Relaxed surfaces of Sc5HfN6 (C2/m)

Miller indices refer to the conventional cell with roughly a = 5.5 Å, b = 9.6 Å, c = 5.5 Å, beta = 109.5°. A slab's termination, or an adsorbate's site, needn't be the most stable one. Unless it was free, the lattice is the bulk crystal's, which may come from another functional.

A (131) slab (4 Hf, 24 N and 20 Sc atoms), relaxed in RPBE:
48
Lattice="7.187 0 0 2.8751 8.6262 0 0 0 21.8692" pbc="T T F"
N 0.726 2.159 7.54
N 3.602 3.631 7.533
N 6.435 5.046 7.54
N 2.192 6.455 7.533
N 5.02 7.873 7.534
Sc 0.012 0.007 7.59
N 5.028 0.717 7.578
Sc 2.86 1.445 7.586
Sc 5.761 2.878 7.589
Sc 8.621 4.305 7.604
Hf 4.307 5.752 7.64
Sc 7.188 7.182 7.593
N 4.314 5.753 9.746
N 7.167 0.009 9.785
Hf 5.031 0.722 9.79
N 2.896 1.428 9.775
Sc 0.726 2.154 9.792
N 5.743 2.852 9.779
Sc 3.592 3.582 9.802
N 8.621 4.312 9.806
Sc 6.478 5.026 9.808
Sc 9.332 6.474 9.807
N 7.194 7.212 9.78
Sc 5.027 7.922 9.813
Sc 7.177 0.006 12.061
N 5.035 0.72 12.063
Sc 2.877 1.45 12.067
N 0.726 2.18 12.09
Sc 5.743 2.878 12.078
N 3.572 3.604 12.094
Hf 1.438 4.31 12.079
N 6.489 5.023 12.084
Sc 4.317 5.736 12.056
N 2.15 6.447 12.089
Sc 7.199 7.185 12.062
N 5.03 7.905 12.124
Hf 5.036 7.907 14.229
Sc 5.035 0.728 14.265
N 2.867 1.401 14.336
Sc 7.895 2.154 14.28
N 5.742 2.873 14.33
Sc 3.608 3.588 14.284
N 1.44 4.315 14.291
Sc 6.456 5.025 14.279
N 4.323 5.785 14.335
Sc 9.343 6.476 14.276
N 7.152 7.204 14.337
N 2.908 8.612 14.33

A (131) slab with H added as an adsorbate (1 H, 4 Hf, 24 N and 20 Sc atoms), relaxed in RPBE with the first 24 atoms held:
49
Lattice="7.187 0 0 2.8751 8.6262 0 0 0 21.8692" pbc="T T F"
Sc 0.012 0.007 6.34
N 5.028 0.717 6.328
Sc 2.86 1.445 6.336
N 0.726 2.159 6.29
Sc 5.761 2.878 6.339
N 3.602 3.631 6.283
N 6.435 5.046 6.29
N 2.192 6.455 6.283
Sc 7.188 7.182 6.343
N 5.02 7.873 6.284
Sc 8.621 4.305 6.354
Hf 4.307 5.752 6.39
N 7.167 0.009 8.535
Hf 5.031 0.722 8.54
N 2.896 1.428 8.525
Sc 0.726 2.154 8.542
N 5.743 2.852 8.529
N 4.314 5.753 8.496
N 7.194 7.212 8.53
Sc 3.592 3.582 8.552
N 8.621 4.312 8.556
Sc 6.478 5.026 8.558
Sc 9.332 6.474 8.557
Sc 5.027 7.922 8.563
N 5.03 0.72 10.805
Sc 2.861 1.406 10.84
N 0.729 2.18 10.838
Sc 5.738 2.877 10.825
N 3.571 3.605 10.833
Hf 1.443 4.313 10.828
N 6.487 5.026 10.833
Sc 4.331 5.781 10.834
N 2.153 6.445 10.837
Sc 7.159 7.2 10.835
N 5.027 7.904 10.791
Sc 2.904 8.615 10.833
Sc 5.043 0.726 13.02
Sc 7.894 2.153 13.037
Sc 3.609 3.588 13.025
N 1.44 4.315 13.023
Sc 6.455 5.025 13.038
Sc 9.338 6.48 13.035
N 2.892 8.619 13.046
N 2.87 1.411 13.055
N 5.743 2.873 13.057
N 4.322 5.773 13.052
N 7.164 7.201 13.057
Hf 5.042 7.909 13.281
H 5.01 7.903 15.194

A (131) slab with OH added as an adsorbate (1 H, 4 Hf, 24 N, 1 O and 20 Sc atoms), relaxed in RPBE with the first 24 atoms held:
50
Lattice="7.187 0 0 2.8751 8.6262 0 0 0 21.8692" pbc="T T F"
Sc 0.012 0.007 6.34
N 5.028 0.717 6.328
Sc 2.86 1.445 6.336
N 0.726 2.159 6.29
Sc 5.761 2.878 6.339
N 3.602 3.631 6.283
N 6.435 5.046 6.29
N 2.192 6.455 6.283
Sc 7.188 7.182 6.343
N 5.02 7.873 6.284
Sc 8.621 4.305 6.354
Hf 4.307 5.752 6.39
N 7.167 0.009 8.535
Hf 5.031 0.722 8.54
N 2.896 1.428 8.525
Sc 0.726 2.154 8.542
N 5.743 2.852 8.529
N 4.314 5.753 8.496
N 7.194 7.212 8.53
Sc 3.592 3.582 8.552
N 8.621 4.312 8.556
Sc 6.478 5.026 8.558
Sc 9.332 6.474 8.557
Sc 5.027 7.922 8.563
N 5.03 0.721 10.801
Sc 2.859 1.403 10.845
N 0.73 2.18 10.836
Sc 5.738 2.879 10.818
N 3.571 3.605 10.831
Hf 1.444 4.312 10.821
N 6.486 5.025 10.831
Sc 4.331 5.781 10.837
N 2.153 6.443 10.833
Sc 7.157 7.2 10.835
N 5.029 7.906 10.808
Sc 2.905 8.614 10.832
Sc 5.052 0.725 13.003
Sc 7.89 2.157 13.024
Sc 3.608 3.589 13.02
N 1.438 4.314 13.022
Sc 6.457 5.021 13.029
N 4.319 5.766 13.049
Sc 9.329 6.48 13.025
N 7.179 7.198 13.049
N 2.879 8.623 13.037
N 2.872 1.415 13.063
N 5.746 2.875 13.056
Hf 5.039 7.906 13.328
O 4.993 7.86 15.338
H 5.381 8.433 16.009

A (131) slab with OH added as an adsorbate (1 H, 4 Hf, 24 N, 1 O and 20 Sc atoms), relaxed in RPBE with the first 24 atoms held:
50
Lattice="7.187 0 0 2.8751 8.6262 0 0 0 21.8692" pbc="T T F"
Sc 0.012 0.007 6.34
N 5.028 0.717 6.328
Sc 2.86 1.445 6.336
N 0.726 2.159 6.29
Sc 5.761 2.878 6.339
N 3.602 3.631 6.283
N 6.435 5.046 6.29
N 2.192 6.455 6.283
Sc 7.188 7.182 6.343
N 5.02 7.873 6.284
Sc 8.621 4.305 6.354
Hf 4.307 5.752 6.39
N 7.167 0.009 8.535
Hf 5.031 0.722 8.54
N 2.896 1.428 8.525
Sc 0.726 2.154 8.542
N 5.743 2.852 8.529
N 4.314 5.753 8.496
N 7.194 7.212 8.53
Sc 3.592 3.582 8.552
N 8.621 4.312 8.556
Sc 6.478 5.026 8.558
Sc 9.332 6.474 8.557
Sc 5.027 7.922 8.563
Sc 7.179 0.009 10.807
N 5.034 0.723 10.808
Sc 2.888 1.479 10.844
N 0.732 2.182 10.836
N 3.566 3.607 10.773
N 6.482 5.022 10.828
Sc 4.306 5.709 10.837
N 2.152 6.443 10.839
Sc 7.197 7.18 10.808
Sc 5.717 2.891 10.853
Hf 1.467 4.297 10.854
N 5.03 7.905 10.861
Sc 5.036 0.726 13.02
Sc 7.882 2.155 13.04
N 5.773 2.856 13.045
N 8.588 4.33 13.009
Sc 6.461 5.023 13.037
N 4.334 5.819 13.046
Sc 9.341 6.479 13.036
Hf 5.038 7.908 12.97
N 2.86 1.367 13.051
N 7.16 7.204 13.064
N 2.901 8.611 13.059
Sc 3.604 3.583 13.429
O 3.553 3.614 15.352
H 3.544 3.596 16.313

A (10-1) slab (4 Hf, 24 N and 20 Sc atoms), relaxed in RPBE:
48
Lattice="6.4282 0 0 0 9.6428 0 0 0 21.8772" pbc="T T F"
N 3.209 0 7.54
N 3.238 3.24 7.542
N 6.403 3.244 7.537
N 3.238 6.403 7.542
N 6.403 6.399 7.537
N 0.007 0 7.581
Sc 1.618 1.605 7.59
Sc 4.811 1.603 7.593
Sc 1.606 4.821 7.614
Hf 4.822 4.821 7.642
Sc 1.618 8.037 7.59
Sc 4.811 8.04 7.593
N 4.82 4.821 9.744
Sc 3.216 0 9.798
Hf 6.427 0 9.799
N 1.594 1.591 9.779
N 4.836 1.587 9.788
Sc 0.009 3.208 9.806
Sc 3.207 3.193 9.812
N 1.608 4.821 9.813
Sc 0.009 6.435 9.806
Sc 3.207 6.449 9.812
N 1.594 8.051 9.779
N 4.836 8.056 9.788
N 0 0 12.064
N 3.216 0 12.133
Sc 1.6 1.614 12.072
Sc 4.83 1.628 12.066
N 0.015 3.23 12.098
N 3.201 3.234 12.089
Hf 1.61 4.821 12.078
Sc 4.821 4.821 12.079
N 0.015 6.413 12.098
N 3.201 6.408 12.089
Sc 1.6 8.029 12.072
Sc 4.83 8.015 12.066
Hf 3.215 0 14.235
Sc 0.002 0 14.263
N 1.634 1.578 14.34
N 4.799 1.581 14.335
Sc 3.226 3.219 14.284
Sc 6.419 3.216 14.287
N 1.602 4.821 14.296
N 4.828 4.821 14.338
Sc 3.226 6.424 14.284
Sc 6.419 6.427 14.287
N 1.634 8.065 14.34
N 4.799 8.061 14.335

A (10-1) slab with H added as an adsorbate (1 H, 4 Hf, 24 N and 20 Sc atoms), relaxed in RPBE with the first 24 atoms held:
49
Lattice="6.4282 0 0 0 9.6428 0 0 0 21.8772" pbc="T T F"
N 0.007 0 6.331
N 3.209 0 6.29
Sc 1.618 1.605 6.34
Sc 4.811 1.603 6.343
N 3.238 3.24 6.292
N 6.403 3.244 6.287
N 3.238 6.403 6.292
N 6.403 6.399 6.287
Sc 1.618 8.037 6.34
Sc 4.811 8.04 6.343
Sc 1.606 4.821 6.364
Hf 4.822 4.821 6.392
Sc 3.216 0 8.548
Hf 6.427 0 8.549
N 1.594 1.591 8.529
N 4.836 1.587 8.538
N 4.82 4.821 8.494
N 1.594 8.051 8.529
N 4.836 8.056 8.538
Sc 0.009 3.208 8.556
Sc 3.207 3.193 8.562
N 1.608 4.821 8.563
Sc 0.009 6.435 8.556
Sc 3.207 6.449 8.562
N 0 0 10.812
Sc 1.6 1.601 10.792
Sc 4.831 1.626 10.803
N 3.21 3.241 10.849
Hf 1.609 4.821 10.819
Sc 4.821 4.821 10.779
N 3.21 6.402 10.849
Sc 1.6 8.042 10.792
Sc 4.831 8.017 10.803
N 3.217 0 10.876
N 0.007 3.235 10.858
N 0.007 6.408 10.858
Hf 3.225 0 12.97
Sc 6.421 0 12.996
Sc 0.044 3.154 13.013
Sc 3.176 3.163 13.007
Sc 0.044 6.488 13.013
Sc 3.176 6.479 13.007
N 1.63 1.586 13.096
N 4.796 1.578 13.092
N 1.602 4.821 13.058
N 1.63 8.056 13.096
N 4.796 8.065 13.092
N 4.833 4.821 13.252
H 4.815 4.821 14.29

A (10-1) slab with H added as an adsorbate (1 H, 4 Hf, 24 N and 20 Sc atoms), relaxed in RPBE with the first 24 atoms held:
49
Lattice="6.4282 0 0 0 9.6428 0 0 0 21.8772" pbc="T T F"
N 0.007 0 6.331
N 3.209 0 6.29
Sc 1.618 1.605 6.34
Sc 4.811 1.603 6.343
N 3.238 3.24 6.292
N 6.403 3.244 6.287
N 3.238 6.403 6.292
N 6.403 6.399 6.287
Sc 1.618 8.037 6.34
Sc 4.811 8.04 6.343
Sc 1.606 4.821 6.364
Hf 4.822 4.821 6.392
Sc 3.216 0 8.548
Hf 6.427 0 8.549
N 1.594 1.591 8.529
N 4.836 1.587 8.538
N 4.82 4.821 8.494
N 1.594 8.051 8.529
N 4.836 8.056 8.538
Sc 0.009 3.208 8.556
Sc 3.207 3.193 8.562
N 1.608 4.821 8.563
Sc 0.009 6.435 8.556
Sc 3.207 6.449 8.562
N 3.216 0 10.809
N 6.428 0 10.813
Sc 1.63 1.581 10.846
Sc 4.799 1.592 10.838
N 0.016 3.237 10.839
N 3.2 3.232 10.837
Hf 1.606 4.822 10.831
Sc 4.823 4.822 10.832
N 0.017 6.406 10.839
N 3.2 6.412 10.837
Sc 1.63 8.063 10.846
Sc 4.799 8.051 10.838
Sc 6.426 0 13.04
Sc 3.227 3.219 13.047
Sc 6.417 3.203 13.029
N 1.607 4.822 13.029
Sc 3.227 6.424 13.047
Sc 6.418 6.44 13.029
N 1.621 1.586 13.064
N 4.809 1.595 13.055
N 4.823 4.822 13.068
N 4.81 8.049 13.055
N 1.622 8.057 13.064
Hf 3.207 0 13.277
H 3.233 0 15.191

A (10-1) slab with OH added as an adsorbate (1 H, 4 Hf, 24 N, 1 O and 20 Sc atoms), relaxed in RPBE with the first 24 atoms held:
50
Lattice="6.4282 0 0 0 9.6428 0 0 0 21.8772" pbc="T T F"
N 0.007 0 6.331
N 3.209 0 6.29
Sc 1.618 1.605 6.34
Sc 4.811 1.603 6.343
N 3.238 3.24 6.292
N 6.403 3.244 6.287
N 3.238 6.403 6.292
N 6.403 6.399 6.287
Sc 1.618 8.037 6.34
Sc 4.811 8.04 6.343
Sc 1.606 4.821 6.364
Hf 4.822 4.821 6.392
Sc 3.216 0 8.548
Hf 6.427 0 8.549
N 1.594 1.591 8.529
N 4.836 1.587 8.538
N 4.82 4.821 8.494
N 1.594 8.051 8.529
N 4.836 8.056 8.538
Sc 0.009 3.208 8.556
Sc 3.207 3.193 8.562
N 1.608 4.821 8.563
Sc 0.009 6.435 8.556
Sc 3.207 6.449 8.562
N 0 0 10.81
N 3.213 0.001 10.826
Sc 1.633 1.579 10.848
Sc 4.798 1.592 10.837
N 0.018 3.236 10.836
N 3.2 3.231 10.835
Hf 1.605 4.821 10.826
Sc 4.824 4.822 10.826
N 0.016 6.406 10.835
N 3.201 6.412 10.836
Sc 1.632 8.063 10.847
Sc 4.797 8.05 10.837
N 4.819 1.602 13.047
Sc 3.23 3.225 13.035
Sc 6.417 3.201 13.023
N 1.609 4.822 13.027
Sc 3.227 6.419 13.038
Sc 6.418 6.442 13.023
N 4.816 8.044 13.05
Sc 6.424 9.641 13.018
N 1.616 1.588 13.069
N 4.821 4.822 13.066
N 1.611 8.05 13.061
Hf 3.21 -0.001 13.326
O 3.285 9.624 15.335
H 2.636 0.153 16.026

A (10-1) slab with OH added as an adsorbate (1 H, 4 Hf, 24 N, 1 O and 20 Sc atoms), relaxed in RPBE with the first 24 atoms held:
50
Lattice="6.4282 0 0 0 9.6428 0 0 0 21.8772" pbc="T T F"
N 0.007 0 6.331
N 3.209 0 6.29
Sc 1.618 1.605 6.34
Sc 4.811 1.603 6.343
N 3.238 3.24 6.292
N 6.403 3.244 6.287
N 3.238 6.403 6.292
N 6.403 6.399 6.287
Sc 1.618 8.037 6.34
Sc 4.811 8.04 6.343
Sc 1.606 4.821 6.364
Hf 4.822 4.821 6.392
Sc 3.216 0 8.548
Hf 6.427 0 8.549
N 1.594 1.591 8.529
N 4.836 1.587 8.538
N 4.82 4.821 8.494
N 1.594 8.051 8.529
N 4.836 8.056 8.538
Sc 0.009 3.208 8.556
Sc 3.207 3.193 8.562
N 1.608 4.821 8.563
Sc 0.009 6.435 8.556
Sc 3.207 6.449 8.562
N 0 0.005 10.81
Sc 1.582 1.633 10.848
Sc 4.852 1.653 10.842
N 0.018 3.235 10.783
N 3.2 3.235 10.845
N 0.013 6.408 10.849
N 3.201 6.412 10.827
Sc 1.603 8.027 10.821
Sc 4.828 8.015 10.815
Hf 1.585 4.797 10.855
Sc 4.835 4.803 10.862
N 3.217 9.639 10.873
Sc 0.005 0 13.026
Hf 3.215 0.009 12.976
N 1.629 4.849 13.019
Sc 3.226 6.417 13.032
N 1.659 1.553 13.054
N 4.776 1.563 13.055
Sc 3.225 3.221 13.059
N 4.801 4.847 13.062
Sc 6.417 6.433 13.051
N 1.624 8.065 13.072
N 4.81 8.059 13.067
Sc 6.421 3.221 13.429
O 0.066 3.195 15.372
H 5.981 3.338 16.175

A (10-1) slab with HfN4Sc5 beyond the crystal's formula (5 Hf, 28 N and 25 Sc atoms), relaxed in r2SCAN:
58
Lattice="6.3615 0 0 0 9.5426 0 0 0 24.0037" pbc="T T F"
N 3.188 0 7.533
N 0.024 3.193 7.509
N 3.158 3.196 7.517
N 0.024 6.349 7.509
N 3.158 6.347 7.517
Sc 1.647 1.663 7.559
Sc 4.712 1.68 7.555
Hf 1.573 4.771 7.632
Sc 4.783 4.771 7.605
Sc 1.647 7.88 7.559
Sc 4.712 7.862 7.555
Hf 3.18 0 9.748
N 1.604 1.568 9.719
N 4.758 1.573 9.71
N 1.586 4.771 9.696
N 1.604 7.974 9.719
N 4.758 7.969 9.71
Sc 0.003 0 9.832
Sc 3.188 3.184 9.799
Sc 6.352 3.154 9.777
N 4.773 4.771 9.761
Sc 3.188 6.358 9.799
Sc 6.352 6.389 9.777
N 0.001 0 12.025
N 3.18 0 11.979
Sc 1.591 1.606 12.002
Sc 4.772 1.589 12.002
N 3.194 3.197 12.009
N 6.349 3.197 11.995
Sc 1.591 4.771 12.002
Hf 4.772 4.771 12.002
N 3.194 6.345 12.009
N 6.349 6.345 11.995
Sc 1.591 7.937 12.002
Sc 4.772 7.954 12.002
Sc 3.179 0 14.171
Sc 3.191 3.154 14.226
Sc 6.355 3.184 14.205
N 4.77 4.771 14.243
Sc 3.191 6.389 14.226
Sc 6.355 6.358 14.205
Hf 0.001 0 14.256
N 1.577 1.568 14.285
N 4.785 1.573 14.293
N 1.595 4.771 14.308
N 1.577 7.974 14.285
N 4.785 7.969 14.293
Sc 1.535 1.663 16.444
Sc 4.831 1.68 16.449
Hf 1.609 4.771 16.372
Sc 4.76 4.771 16.399
Sc 1.535 7.88 16.444
Sc 4.831 7.862 16.449
N 6.355 0 16.471
N 0.024 3.196 16.487
N 3.158 3.193 16.495
N 0.024 6.347 16.487
N 3.158 6.349 16.495

A (10-1) slab with HfN2Sc5 beyond the crystal's formula (5 Hf, 26 N and 25 Sc atoms), relaxed in r2SCAN:
56
Lattice="6.3615 0 0 0 9.5426 0 0 0 24.0037" pbc="T T F"
N 0.03 3.21 7.5
N 3.161 3.208 7.527
N 3.155 6.351 7.495
Sc 4.646 7.946 7.549
N 3.18 9.517 7.529
Sc 1.633 1.65 7.577
Sc 4.728 1.677 7.571
Hf 1.64 4.699 7.628
Sc 4.734 4.72 7.602
Sc 1.693 7.945 7.554
N 1.602 1.568 9.723
N 4.76 1.574 9.714
N 1.591 4.769 9.686
N 1.599 7.971 9.707
N 4.76 7.969 9.7
Hf 3.178 0.01 9.778
Sc 3.192 3.174 9.818
Sc 6.354 3.16 9.78
N 4.776 4.775 9.753
Sc 3.188 6.36 9.785
Sc 6.353 6.388 9.821
Sc 0 9.54 9.833
N 3.179 0.002 11.984
Sc 1.586 1.606 12.004
Sc 4.777 1.588 12.004
N 3.194 3.195 12.022
N 6.35 3.202 12.001
Sc 1.591 4.771 12.002
Hf 4.772 4.771 12.002
N 3.194 6.341 12.003
N 6.35 6.348 11.982
Sc 1.595 7.936 12
Sc 4.766 7.955 12
N 0.002 9.541 12.02
Sc 3.181 0.003 14.171
Sc 3.19 3.155 14.183
Sc 6.355 3.182 14.219
Sc 3.189 6.383 14.224
Sc 6.352 6.369 14.186
Hf 0.004 9.532 14.226
N 1.583 1.572 14.296
N 4.784 1.573 14.303
N 1.59 4.774 14.317
N 4.767 4.768 14.251
N 1.579 7.975 14.281
N 4.783 7.969 14.29
Sc 1.489 1.597 16.45
Hf 1.541 4.844 16.376
Sc 4.809 4.823 16.401
Sc 1.549 7.893 16.426
Sc 4.815 7.866 16.433
N 0.002 0.026 16.474
Sc 4.897 1.596 16.455
N 0.027 3.191 16.509
N 0.021 6.335 16.477
N 3.152 6.333 16.504

A (10-1) slab with HfSc5 beyond the crystal's formula (6 Hf, 30 N and 30 Sc atoms), relaxed in r2SCAN:
66
Lattice="6.3615 0 0 0 9.5426 0 0 0 26.2532" pbc="T T F"
N 3.184 0.025 7.535
Sc 1.656 1.532 7.546
Sc 4.718 1.497 7.545
N 0.024 6.336 7.509
N 3.154 6.337 7.516
Hf 1.583 4.912 7.603
Sc 4.771 4.876 7.588
Sc 1.633 7.916 7.579
Sc 4.723 7.877 7.572
N 1.604 1.575 9.702
N 4.759 1.576 9.694
N 1.586 4.769 9.662
N 4.774 4.765 9.74
N 1.602 7.977 9.726
N 4.759 7.967 9.715
Sc 3.185 3.182 9.835
Sc 6.357 3.151 9.822
Sc 3.187 6.367 9.812
Sc 6.352 6.391 9.799
Hf 3.177 9.539 9.788
Sc 0.003 9.54 9.855
N 0.001 -0.001 12.019
Sc 1.595 1.603 12.02
Sc 4.767 1.587 12.025
N 3.195 3.2 11.991
N 6.348 3.197 11.984
Sc 1.59 4.774 12.03
Hf 4.773 4.774 12.022
N 3.194 6.342 12.003
N 6.348 6.344 11.995
Sc 1.594 7.937 12.022
Sc 4.768 7.953 12.026
N 3.181 9.542 11.975
Sc 0.005 3.184 14.228
Sc 3.177 3.168 14.233
N 4.772 4.772 14.234
Sc 0.005 6.361 14.227
Sc 3.178 6.377 14.231
Hf 0 9.54 14.231
Sc 3.183 9.54 14.223
N 1.577 1.571 14.262
N 4.786 1.574 14.269
N 1.592 4.772 14.278
N 1.578 7.972 14.251
N 4.785 7.97 14.258
Sc 1.588 1.589 16.418
Sc 4.777 1.62 16.432
Sc 4.769 4.774 16.398
Sc 1.585 7.947 16.441
N 6.36 0.006 16.513
Hf 1.595 4.775 16.466
N 0.013 6.347 16.538
N 3.171 6.337 16.527
Sc 4.782 7.923 16.454
N 3.187 0.002 16.592
N 0.014 3.195 16.559
N 3.168 3.196 16.551
Sc 3.117 3.24 18.708
Sc 0.054 3.274 18.708
N 1.589 4.746 18.719
Sc 0.05 6.437 18.681
Sc 3.14 6.398 18.674
N 1.619 7.977 18.738
N 4.749 7.978 18.744
Sc 0.002 9.437 18.665
Hf 3.189 9.402 18.65

A (10-1) slab with Hf2N4Sc10 beyond the crystal's formula (10 Hf, 52 N and 50 Sc atoms), relaxed in r2SCAN:
112
Lattice="6.3615 0 0 0 19.0853 0 0 0 24.0037" pbc="T T F"
Sc 4.731 1.639 7.533
N 0.077 3.227 7.494
N 3.182 3.2 7.472
Hf 1.681 4.676 7.455
N 3.138 6.336 7.494
Sc 4.624 7.965 7.512
N 3.161 9.525 7.523
N 0.018 12.739 7.515
N 3.152 12.743 7.522
N 0.025 15.889 7.51
N 3.156 15.886 7.522
N 3.202 19.078 7.529
Sc 1.659 1.625 7.574
Sc 4.773 4.723 7.611
Sc 1.666 7.922 7.563
Sc 1.633 11.218 7.569
Sc 4.711 11.241 7.56
Hf 1.57 14.316 7.637
Sc 4.779 14.317 7.613
Sc 1.649 17.419 7.563
Sc 4.714 17.403 7.554
N 1.619 1.577 9.715
N 4.775 1.572 9.709
Sc 6.337 3.128 9.745
N 4.787 4.772 9.742
N 1.586 7.961 9.709
N 4.749 7.964 9.7
N 1.597 11.122 9.722
N 4.753 11.123 9.713
N 1.583 14.316 9.708
N 1.606 17.513 9.719
N 4.761 17.507 9.715
Sc 0.006 -0.001 9.837
Sc 3.241 3.133 9.789
Sc 3.208 6.387 9.758
Sc 6.308 6.446 9.798
Hf 3.171 9.55 9.769
Sc 6.354 9.548 9.832
Sc 3.193 12.717 9.8
Sc 6.339 12.689 9.783
N 4.77 14.317 9.767
Sc 3.196 15.909 9.799
Sc 6.342 15.943 9.778
Hf 3.189 19.078 9.754
Sc 1.58 14.318 11.907
N 0.003 0.002 12.025
Sc 1.594 1.611 11.994
Sc 4.777 1.587 12
N 0.001 3.205 11.981
N 3.193 3.2 12
Hf 4.774 4.768 11.985
N 3.19 6.336 11.99
N 6.358 6.34 11.976
Sc 1.593 7.934 11.995
Sc 4.766 7.96 12.001
N 0.004 9.54 12.022
N 3.177 9.545 11.982
Sc 4.777 11.125 12.003
Sc 1.589 11.151 12.009
N 3.186 12.746 12.027
N 6.354 12.75 12.014
Hf 4.769 14.317 12.018
N 3.181 15.88 12.023
N 6.35 15.885 12.003
Sc 1.588 17.474 12.01
Sc 4.766 17.498 12.004
N 3.178 19.083 11.979
Sc 1.601 4.767 12.097
Sc 3.175 0.001 14.167
Hf 6.354 0.008 14.249
Sc 3.201 3.143 14.226
Sc 6.347 3.177 14.205
N 4.773 4.768 14.237
Sc 3.204 6.396 14.221
Sc 6.351 6.369 14.204
Hf 0.011 9.536 14.235
Sc 3.189 9.538 14.172
Sc 3.235 12.64 14.206
Sc 6.335 12.699 14.245
Sc 6.302 15.952 14.215
N 1.575 1.572 14.285
N 4.782 1.579 14.289
N 1.599 4.769 14.296
N 1.585 7.963 14.281
N 4.79 7.962 14.291
N 1.596 11.124 14.295
N 4.794 11.122 14.304
N 4.757 14.313 14.262
Sc 3.206 15.958 14.259
N 1.562 17.509 14.289
N 4.769 17.513 14.295
Sc 1.533 1.666 16.441
Sc 4.829 1.683 16.45
Hf 1.611 4.769 16.367
Sc 4.764 4.769 16.391
Sc 4.832 7.844 16.443
Sc 1.548 7.868 16.435
Sc 1.516 11.163 16.441
Sc 4.77 14.363 16.393
Sc 1.523 17.46 16.43
N 6.341 0.007 16.475
N 0.026 3.199 16.482
N 3.156 3.196 16.494
N 0.03 6.343 16.482
N 3.164 6.346 16.489
N 0.02 9.56 16.481
Sc 4.919 11.12 16.492
N 0.044 12.75 16.51
Hf 1.5 14.409 16.549
N 3.104 15.858 16.51
N 6.361 15.885 16.532
Sc 4.812 17.446 16.471
